Relaxed structures: Pa-3 CuS2(100) on Pm-3m BaZrO3(100)

1 cell of CuS2(100) on 2 of BaZrO3(100), with [001] along [011]; the film is strained by +3.0% and +3.0% in the plane and −2.7% along its normal. The learned potential PET-MAD placed the film on the substrate, for up to three pairs of terminations. DFT then relaxed up to 6 Å on each side of the interface, with the rest of the substrate held and the rest of the film rigid, and the same atoms of each slab alone.

The strained slab of Pa-3 CuS2(100) alone (8 Cu and 16 S atoms), relaxed in r2SCAN+rVV10:
24
Lattice="4.1947 4.1947 0 -4.1947 4.1947 0 0 0 23.04" pbc="T T F"
S -1.45 1.811 6.712
S 1.81 2.746 6.713
Cu -0.217 3.793 7.436
Cu 3.792 3.978 7.435
S -2.389 5.168 7.749
S 0.972 6.002 7.748
S -0.365 2.968 9.595
S 2.968 3.83 9.595
Cu -2.45 5.917 10.091
Cu 1.722 5.941 10.093
S -3.732 3.826 10.719
S -0.367 4.659 10.718
S -1.63 1.725 12.334
S 1.725 2.561 12.33
Cu -0.35 3.807 12.957
Cu 3.802 3.841 12.957
S -2.469 5.052 13.439
S 0.862 5.917 13.444
S -0.297 3.07 15.309
S 3.067 3.896 15.308
Cu -2.28 5.888 15.565
Cu 1.692 6.111 15.567
S -3.563 3.922 16.35
S -0.273 4.828 16.352

The interface (10 Ba, 8 Cu, 30 O, 16 S and 10 Zr atoms), relaxed in r2SCAN+rVV10:
74
Lattice="4.1947 4.1947 0 -4.1947 4.1947 0 0 0 44.8" pbc="T T F"
O 0.002 2.095 6.839
O -2.094 4.192 6.84
O 2.101 4.192 6.84
O 0.002 6.289 6.839
Zr -2.099 6.288 6.867
Zr 2.095 6.288 6.867
O -2.095 2.096 8.849
Ba -0.002 4.192 8.774
Ba 4.193 4.192 8.774
O -2.095 6.29 8.849
O 0.001 2.095 10.96
Zr 2.095 2.096 10.969
O -2.094 4.194 10.961
O 2.1 4.194 10.961
O 0.001 6.289 10.96
Zr 2.095 6.291 10.969
Ba 0 0 13.044
O -2.097 2.097 13.044
O 2.097 2.097 13.044
Ba 0 4.195 13.044
Zr -2.097 2.097 15.142
O 0 2.097 15.142
Zr 2.097 2.097 15.142
O -2.097 4.195 15.142
O 2.097 4.195 15.142
O 0 6.292 15.142
Ba 0 0 17.239
O -2.097 2.097 17.239
O 2.097 2.097 17.239
Ba 0 4.195 17.239
Zr -2.097 2.097 19.337
O 0 2.097 19.337
Zr 2.097 2.097 19.337
O -2.097 4.195 19.337
O 2.097 4.195 19.337
O 0 6.292 19.337
O -2.12 2.128 21.423
Ba -0.002 4.194 21.412
O -2.067 6.263 21.424
Ba 0 8.388 21.422
O -0.002 2.245 23.463
O 2.244 4.191 23.465
Zr 2.082 2.086 23.577
O -2.266 4.189 23.606
O -0.003 6.126 23.585
Zr 2.081 6.275 23.569
Ba -0.034 4.107 25.493
O -1.927 2.023 25.594
O 2.06 2.262 25.603
Ba 4.098 4.181 25.569
S -2.127 4.221 28.341
S 1.145 5.148 28.356
Cu -1.077 2.184 29.04
Cu -0.936 6.212 29.027
S -3.939 4.211 29.326
S 1.111 3.369 29.394
S -1.914 2.048 31.204
S -1.05 5.382 31.2
Cu 1.054 4.126 31.712
Cu -3.164 4.155 31.708
S -0.223 2.039 32.328
S -1.048 7.069 32.328
S -2.31 4.136 33.944
S 1.044 4.971 33.941
Cu -1.073 2.057 34.567
Cu -1.031 6.218 34.568
S 1.046 3.267 35.05
S -4.013 4.133 35.055
S -1.808 2.112 36.919
S -0.977 5.48 36.92
Cu 1.235 4.103 37.176
Cu -3.183 4.327 37.178
S -0.049 2.137 37.961
S -0.953 7.238 37.962
